Relaxed structures: Fm-3m SnTe(100) on P63cm YInO3(10-10)

4 cells of SnTe(100) on 1 of YInO3(10-10), with [001] along [1-210]; the film is strained by −1.0% and −3.2% in the plane and +0.3% along its normal. The learned potential PET-MAD placed the film on the substrate, for up to three pairs of terminations. DFT then relaxed up to 6 Å on each side of the interface, with the rest of the substrate held and the rest of the film rigid, and the same atoms of each slab alone.

The interface (24 In, 72 O, 28 Sn, 28 Te and 24 Y atoms), relaxed in r2SCAN+rVV10:
176
Lattice="6.2753 0 0 0 12.2627 0 0 0 56" pbc="T T F"
O 1.78 0.902 7.101
O 4.501 7.035 7.099
O 6.059 3.372 7.156
O 0.222 9.507 7.155
In 1.829 2.915 7.31
O 2.108 4.929 7.326
In 4.45 9.046 7.308
O 4.168 11.06 7.324
Y 6.204 5.663 7.398
Y 0.073 11.796 7.398
Y 3.153 0.065 8.94
Y 3.123 6.197 8.94
O 5.403 0.773 8.985
O 3.108 2.478 9.012
In 5.172 2.873 8.964
O 0.874 6.904 8.983
O 3.17 8.61 9.009
In 1.104 9.005 8.963
O 5.02 5.004 9.089
O 1.257 11.135 9.089
O 2.168 4.977 10.657
O 4.108 11.108 10.658
In 2.075 2.879 10.828
O 6.245 3.198 10.793
In 4.2 9.011 10.826
O 0.031 9.33 10.792
Y 6.27 5.757 10.862
Y 0.006 11.888 10.862
O 2.009 0.809 10.99
O 4.267 6.94 10.989
O 5.138 0.8 12.47
O 1.138 6.931 12.47
In 5.229 2.879 12.629
O 3.138 3.226 12.629
Y 3.138 5.758 12.629
In 1.046 9.011 12.629
O 3.138 9.357 12.629
Y 3.138 11.889 12.629
O 5.316 4.981 12.78
O 0.959 11.112 12.78
Y 0 0.061 14.441
O 2.275 0.8 14.441
O 0 2.484 14.441
In 2.092 2.879 14.441
O 1.918 4.981 14.441
Y 0 6.193 14.441
O 4 6.931 14.441
O 0 8.615 14.441
In 4.183 9.011 14.441
O 4.357 11.112 14.441
O 5.316 4.981 16.102
O 0.959 11.112 16.102
In 5.229 2.879 16.253
O 3.138 3.226 16.253
Y 3.138 5.758 16.253
In 1.046 9.011 16.253
O 3.138 9.357 16.253
Y 3.138 11.889 16.253
O 5.138 0.8 16.411
O 1.138 6.931 16.411
O 2 0.8 17.905
O 4.275 6.931 17.905
In 2.092 2.879 18.064
O 0 3.226 18.064
Y 0 5.758 18.064
In 4.184 9.011 18.064
O 0 9.357 18.064
Y 0 11.889 18.064
O 2.179 4.981 18.215
O 4.097 11.112 18.215
Y 3.138 0.061 19.875
O 5.413 0.8 19.875
O 3.138 2.484 19.875
In 5.23 2.879 19.875
O 5.056 4.981 19.875
Y 3.138 6.193 19.875
O 0.862 6.931 19.875
O 3.138 8.615 19.875
In 1.046 9.011 19.875
O 1.22 11.112 19.875
O 2.179 4.981 21.536
O 4.097 11.112 21.536
In 2.092 2.879 21.687
O 0 3.226 21.687
Y 0 5.758 21.687
In 4.184 9.011 21.687
O 0 9.357 21.687
Y 0 11.889 21.687
O 2 0.8 21.846
O 4.275 6.931 21.846
O 5.147 0.822 23.332
O 1.129 6.954 23.332
Y 3.137 5.754 23.444
Y 3.139 11.886 23.444
In 5.233 2.895 23.521
O 3.131 3.203 23.508
In 1.043 9.026 23.521
O 3.145 9.335 23.509
O 5.31 4.987 23.656
O 0.966 11.118 23.655
O 1.896 4.98 25.22
O 4.381 11.112 25.22
Y 6.253 0.1 25.291
O 2.258 0.779 25.298
Y 0.024 6.232 25.291
O 4.02 6.91 25.298
O 6.262 2.52 25.373
In 2.099 2.871 25.352
O 0.016 8.652 25.373
In 4.179 9.002 25.353
Y 3.144 5.667 26.911
Y 3.135 11.799 26.911
O 3.184 3.364 27.066
O 5.383 5.111 27.065
O 3.097 9.495 27.068
O 0.896 11.241 27.064
O 5.018 0.771 27.188
In 5.227 2.931 27.222
O 1.261 6.902 27.188
In 1.052 9.062 27.222
Sn 0.125 5.966 28.918
Sn 6.155 12.097 28.918
Te 0.099 2.845 29.808
Te 6.187 8.977 29.81
Sn 3.119 2.91 29.975
Te 3.241 5.915 30.02
Sn 3.167 9.041 29.973
Te 3.044 12.046 30.021
Te 3.126 2.847 33.028
Te 3.162 8.979 33.027
Sn 6.236 2.861 33.14
Te 0.016 5.917 33.095
Sn 3.151 5.92 33.072
Sn 0.048 8.992 33.141
Te 6.27 12.048 33.095
Sn 3.126 12.05 33.072
Te 0.005 2.852 36.213
Sn 3.143 2.852 36.213
Sn 0.005 5.917 36.213
Te 3.143 5.917 36.213
Te 0.005 8.983 36.213
Sn 3.143 8.983 36.213
Sn 0.005 12.049 36.213
Te 3.143 12.049 36.213
Sn 0.005 2.852 39.392
Te 3.143 2.852 39.392
Te 0.005 5.917 39.392
Sn 3.143 5.917 39.392
Sn 0.005 8.983 39.392
Te 3.143 8.983 39.392
Te 0.005 12.049 39.392
Sn 3.143 12.049 39.392
Te 0.005 2.852 42.57
Sn 3.143 2.852 42.57
Sn 0.005 5.917 42.57
Te 3.143 5.917 42.57
Te 0.005 8.983 42.57
Sn 3.143 8.983 42.57
Sn 0.005 12.049 42.57
Te 3.143 12.049 42.57
Te 3.135 2.846 45.789
Te 6.272 5.912 45.789
Te 3.135 8.978 45.789
Te 6.272 12.043 45.789
Sn 0 2.852 45.855
Sn 3.138 5.918 45.855
Sn 0 8.983 45.855
Sn 3.138 12.049 45.855
Sn 3.144 2.855 48.786
Sn 0.007 5.921 48.786
Sn 3.144 8.986 48.786
Sn 0.007 12.052 48.786
Te 0.006 2.845 48.916
Te 3.144 5.911 48.916
Te 0.006 8.976 48.916
Te 3.144 12.042 48.916

The strained slab of Fm-3m SnTe(100) alone (28 Sn and 28 Te atoms), relaxed in r2SCAN+rVV10:
56
Lattice="6.2753 0 0 0 12.2627 0 0 0 33.6" pbc="T T F"
Te 6.274 2.853 7.282
Te 3.148 5.917 7.28
Te 0.011 8.982 7.284
Te 3.144 12.045 7.284
Sn 3.158 2.864 7.41
Sn 6.274 5.931 7.41
Sn 3.142 8.998 7.412
Sn 0.001 12.064 7.407
Sn 0.001 2.86 10.337
Sn 3.138 5.925 10.334
Sn 0.005 8.989 10.336
Sn 3.141 12.056 10.338
Te 3.14 2.848 10.402
Te 0.005 5.919 10.401
Te 3.15 8.978 10.401
Te 0.011 12.048 10.402
Te 0.004 2.858 13.617
Sn 3.142 2.858 13.617
Sn 0.004 5.924 13.617
Te 3.142 5.924 13.617
Te 0.004 8.99 13.617
Sn 3.142 8.99 13.617
Sn 0.004 12.056 13.617
Te 3.142 12.056 13.617
Sn 0.004 2.858 16.795
Te 3.142 2.858 16.795
Te 0.004 5.924 16.795
Sn 3.142 5.924 16.795
Sn 0.004 8.99 16.795
Te 3.142 8.99 16.795
Te 0.004 12.056 16.795
Sn 3.142 12.056 16.795
Te 0.004 2.858 19.973
Sn 3.142 2.858 19.973
Sn 0.004 5.924 19.973
Te 3.142 5.924 19.973
Te 0.004 8.99 19.973
Sn 3.142 8.99 19.973
Sn 0.004 12.056 19.973
Te 3.142 12.056 19.973
Te 3.134 2.853 23.192
Te 6.271 5.919 23.192
Te 3.134 8.985 23.192
Te 6.271 12.05 23.192
Sn 6.275 2.859 23.258
Sn 3.137 5.925 23.258
Sn 6.275 8.99 23.258
Sn 3.137 12.056 23.258
Sn 3.143 2.862 26.189
Sn 0.006 5.928 26.189
Sn 3.143 8.993 26.189
Sn 0.006 12.059 26.189
Te 0.005 2.852 26.32
Te 3.143 5.917 26.32
Te 0.005 8.983 26.32
Te 3.143 12.049 26.32

The interface (24 In, 72 O, 28 Sn, 28 Te and 24 Y atoms), relaxed in r2SCAN+rVV10:
176
Lattice="6.2753 0 0 0 12.2627 0 0 0 56" pbc="T T F"
O 6.052 2.427 7.145
O 1.762 4.937 7.125
O 0.228 8.56 7.141
O 4.513 11.066 7.123
O 2.142 0.913 7.286
In 1.819 2.919 7.292
O 4.137 7.045 7.285
In 4.459 9.051 7.291
Y 6.236 0.172 7.393
Y 0.041 6.306 7.395
O 5.317 5.012 8.843
O 0.959 11.144 8.843
In 5.152 2.899 8.949
Y 3.147 5.759 8.919
In 1.123 9.031 8.949
Y 3.128 11.89 8.92
O 3.095 3.286 8.992
O 3.182 9.418 8.992
O 5.113 0.788 9.189
O 1.164 6.92 9.19
O 2.005 0.805 10.638
O 4.271 6.937 10.637
In 2.071 2.882 10.808
O 6.238 3.218 10.77
Y 6.274 5.733 10.838
In 4.205 9.013 10.808
O 0.038 9.351 10.77
Y 0.001 11.864 10.838
O 2.175 4.975 10.957
O 4.102 11.105 10.958
Y 3.138 0.061 12.611
O 5.413 0.8 12.611
O 3.138 2.484 12.611
In 5.23 2.879 12.611
O 5.056 4.981 12.611
Y 3.138 6.193 12.611
O 0.862 6.931 12.611
O 3.138 8.615 12.611
In 1.046 9.011 12.611
O 1.22 11.112 12.611
O 2.179 4.981 14.272
O 4.097 11.112 14.272
In 2.092 2.879 14.423
O 0 3.226 14.423
Y 0 5.758 14.423
In 4.184 9.011 14.423
O 0 9.357 14.423
Y 0 11.889 14.423
O 2 0.8 14.582
O 4.275 6.931 14.582
O 5.138 0.8 16.075
O 1.138 6.931 16.075
In 5.229 2.879 16.234
O 3.138 3.226 16.234
Y 3.138 5.758 16.234
In 1.046 9.011 16.234
O 3.138 9.357 16.234
Y 3.138 11.889 16.234
O 5.316 4.981 16.385
O 0.959 11.112 16.385
Y 0 0.061 18.046
O 2.275 0.8 18.046
O 0 2.484 18.046
In 2.092 2.879 18.046
O 1.918 4.981 18.046
Y 0 6.193 18.046
O 4 6.931 18.046
O 0 8.615 18.046
In 4.183 9.011 18.046
O 4.357 11.112 18.046
O 5.316 4.981 19.707
O 0.959 11.112 19.707
In 5.229 2.879 19.857
O 3.138 3.226 19.857
Y 3.138 5.758 19.857
In 1.046 9.011 19.857
O 3.138 9.357 19.857
Y 3.138 11.889 19.857
O 5.138 0.8 20.016
O 1.138 6.931 20.016
O 2 0.8 21.51
O 4.275 6.931 21.51
In 2.092 2.879 21.669
O 0 3.226 21.669
Y 0 5.758 21.669
In 4.184 9.011 21.669
O 0 9.357 21.669
Y 0 11.889 21.669
O 2.179 4.981 21.82
O 4.097 11.112 21.82
Y 3.135 0.083 23.424
Y 3.141 6.215 23.424
O 5.414 0.818 23.459
O 3.122 2.486 23.502
In 5.225 2.892 23.507
O 5.065 4.984 23.481
O 0.863 6.95 23.458
O 3.155 8.617 23.503
In 1.052 9.023 23.507
O 1.212 11.115 23.48
O 2.167 4.949 25.04
O 4.111 11.081 25.04
Y 0.035 5.773 25.272
Y 6.244 11.904 25.272
O 1.997 0.769 25.418
In 2.081 2.855 25.358
O 6.253 3.216 25.354
O 4.281 6.901 25.418
In 4.197 8.986 25.359
O 0.025 9.347 25.355
O 4.992 0.788 26.819
O 1.289 6.92 26.817
Y 3.153 5.684 26.871
Y 3.127 11.817 26.872
O 3.119 3.352 27.121
O 3.163 9.483 27.125
In 5.178 2.832 27.173
O 5.341 5.054 27.243
In 1.103 8.964 27.172
O 0.94 11.185 27.242
Sn 6.132 5.819 29.078
Sn 0.15 11.951 29.078
Te 6.256 2.908 29.82
Te 0.03 9.039 29.82
Sn 3.008 2.987 29.887
Sn 3.279 9.119 29.88
Te 3.195 6.075 29.974
Te 3.09 12.207 29.974
Te 3.106 2.966 32.999
Te 3.182 9.097 32.998
Sn 6.221 2.915 33.131
Te 0.023 6.018 33.056
Sn 3.165 6.013 33.081
Sn 0.064 9.046 33.131
Sn 3.12 12.143 33.081
Te 6.263 12.15 33.056
Te 0.007 2.957 36.193
Sn 3.144 2.957 36.193
Sn 0.007 6.023 36.193
Te 3.144 6.023 36.193
Te 0.007 9.089 36.193
Sn 3.144 9.089 36.193
Sn 0.007 12.154 36.193
Te 3.144 12.154 36.193
Sn 0.007 2.957 39.371
Te 3.144 2.957 39.371
Te 0.007 6.023 39.371
Sn 3.144 6.023 39.371
Sn 0.007 9.089 39.371
Te 3.144 9.089 39.371
Te 0.007 12.154 39.371
Sn 3.144 12.154 39.371
Te 0.007 2.957 42.549
Sn 3.144 2.957 42.549
Sn 0.007 6.023 42.549
Te 3.144 6.023 42.549
Te 0.007 9.089 42.549
Sn 3.144 9.089 42.549
Sn 0.007 12.154 42.549
Te 3.144 12.154 42.549
Sn 0.002 2.958 45.834
Te 3.136 2.952 45.768
Sn 3.139 6.023 45.834
Te 6.274 6.018 45.768
Sn 0.002 9.089 45.834
Te 3.136 9.083 45.768
Te 6.274 12.149 45.768
Sn 3.139 12.155 45.834
Sn 3.146 2.961 48.766
Sn 0.008 6.026 48.766
Sn 3.146 9.092 48.766
Sn 0.008 12.158 48.766
Te 0.007 2.951 48.896
Te 3.145 6.016 48.896
Te 0.007 9.082 48.896
Te 3.145 12.148 48.896

The interface (24 In, 72 O, 28 Sn, 28 Te and 24 Y atoms), relaxed in r2SCAN+rVV10:
176
Lattice="6.2753 0 0 0 12.2627 0 0 0 56" pbc="T T F"
O 5.228 4.878 7.092
O 1.048 11.01 7.09
O 2.921 3.334 7.164
O 3.358 9.468 7.161
In 4.972 2.863 7.31
In 1.307 8.996 7.31
O 4.954 0.848 7.352
Y 3.131 5.629 7.406
O 1.327 6.981 7.35
Y 3.145 11.763 7.406
O 2.01 0.744 8.847
O 4.266 6.876 8.844
In 2.024 2.843 8.965
O 6.24 3.187 9.026
Y 6.27 5.746 8.953
In 4.252 8.974 8.962
O 0.037 9.319 9.026
Y 0.005 11.876 8.953
O 2.148 4.976 9.227
O 4.128 11.107 9.227
O 5.41 0.811 10.829
O 3.102 2.491 10.794
In 5.206 2.884 10.838
O 5.061 4.984 10.807
O 0.866 6.943 10.828
O 3.176 8.622 10.792
In 1.071 9.016 10.837
O 1.215 11.115 10.809
Y 3.141 0.08 10.859
Y 3.135 6.211 10.859
O 2.179 4.981 12.482
O 4.097 11.112 12.482
In 2.092 2.879 12.633
O 0 3.226 12.633
Y 0 5.758 12.633
In 4.184 9.011 12.633
O 0 9.357 12.633
Y 0 11.889 12.633
O 2 0.8 12.792
O 4.275 6.931 12.792
O 5.138 0.8 14.286
O 1.138 6.931 14.286
In 5.229 2.879 14.444
O 3.138 3.226 14.444
Y 3.138 5.758 14.444
In 1.046 9.011 14.444
O 3.138 9.357 14.444
Y 3.138 11.889 14.444
O 5.316 4.981 14.595
O 0.959 11.112 14.595
Y 0 0.061 16.256
O 2.275 0.8 16.256
O 0 2.484 16.256
In 2.092 2.879 16.256
O 1.918 4.981 16.256
Y 0 6.193 16.256
O 4 6.931 16.256
O 0 8.615 16.256
In 4.183 9.011 16.256
O 4.357 11.112 16.256
O 5.316 4.981 17.917
O 0.959 11.112 17.917
In 5.229 2.879 18.068
O 3.138 3.226 18.068
Y 3.138 5.758 18.068
In 1.046 9.011 18.068
O 3.138 9.357 18.068
Y 3.138 11.889 18.068
O 5.138 0.8 18.227
O 1.138 6.931 18.227
O 2 0.8 19.72
O 4.275 6.931 19.72
In 2.092 2.879 19.879
O 0 3.226 19.879
Y 0 5.758 19.879
In 4.184 9.011 19.879
O 0 9.357 19.879
Y 0 11.889 19.879
O 2.179 4.981 20.03
O 4.097 11.112 20.03
Y 3.138 0.061 21.691
O 5.413 0.8 21.691
O 3.138 2.484 21.691
In 5.23 2.879 21.691
O 5.056 4.981 21.691
Y 3.138 6.193 21.691
O 0.862 6.931 21.691
O 3.138 8.615 21.691
In 1.046 9.011 21.691
O 1.22 11.112 21.691
O 2.18 4.957 23.339
O 4.096 11.088 23.338
Y 0.002 5.741 23.45
Y 6.273 11.872 23.45
In 2.085 2.867 23.529
O 6.259 3.229 23.517
In 4.191 8.998 23.529
O 0.017 9.36 23.517
O 2.005 0.796 23.662
O 4.271 6.928 23.662
O 5.118 0.812 25.087
O 1.157 6.943 25.087
Y 3.121 5.739 25.297
Y 3.155 11.87 25.297
In 5.208 2.906 25.352
O 3.101 3.254 25.381
O 5.311 5.012 25.434
In 1.068 9.038 25.352
O 3.175 9.385 25.382
O 0.965 11.143 25.434
Y 0.027 0.182 26.903
Y 6.249 6.314 26.903
O 2.274 0.763 27.082
O 0.027 2.453 27.064
O 4.002 6.895 27.082
O 6.25 8.584 27.065
In 2.064 2.932 27.235
O 1.868 5.089 27.157
In 4.213 9.063 27.235
O 4.408 11.22 27.157
Sn 3.02 6.039 28.917
Sn 3.257 12.17 28.918
Te 3.212 3.003 29.824
Te 3.067 9.134 29.826
Sn 6.234 2.945 29.987
Te 6.166 6.059 30.016
Sn 0.045 9.077 29.987
Te 0.112 12.191 30.016
Te 6.253 3 33.033
Te 0.024 9.132 33.033
Sn 3.088 3.002 33.143
Te 3.124 6.063 33.099
Sn 6.256 6.065 33.073
Sn 3.185 9.133 33.143
Sn 0.013 12.196 33.073
Te 3.151 12.195 33.099
Sn 0 3.001 36.217
Te 3.138 3.001 36.217
Te 0 6.067 36.217
Sn 3.138 6.067 36.217
Sn 0 9.132 36.217
Te 3.138 9.132 36.217
Te 0 12.198 36.217
Sn 3.138 12.198 36.217
Te 0 3.001 39.396
Sn 3.138 3.001 39.396
Sn 0 6.067 39.396
Te 3.138 6.067 39.396
Te 0 9.132 39.396
Sn 3.138 9.132 39.396
Sn 0 12.198 39.396
Te 3.138 12.198 39.396
Sn 0 3.001 42.574
Te 3.138 3.001 42.574
Te 0 6.067 42.574
Sn 3.138 6.067 42.574
Sn 0 9.132 42.574
Te 3.138 9.132 42.574
Te 0 12.198 42.574
Sn 3.138 12.198 42.574
Te 6.267 2.995 45.793
Te 3.13 6.061 45.793
Te 6.267 9.127 45.793
Te 3.13 12.192 45.793
Sn 3.133 3.001 45.859
Sn 6.271 6.067 45.859
Sn 3.133 9.133 45.859
Sn 6.271 12.198 45.859
Sn 0.002 3.004 48.79
Sn 3.139 6.07 48.79
Sn 0.002 9.136 48.79
Sn 3.139 12.201 48.79
Te 3.139 2.994 48.92
Te 0.001 6.06 48.92
Te 3.139 9.125 48.92
Te 0.001 12.191 48.92
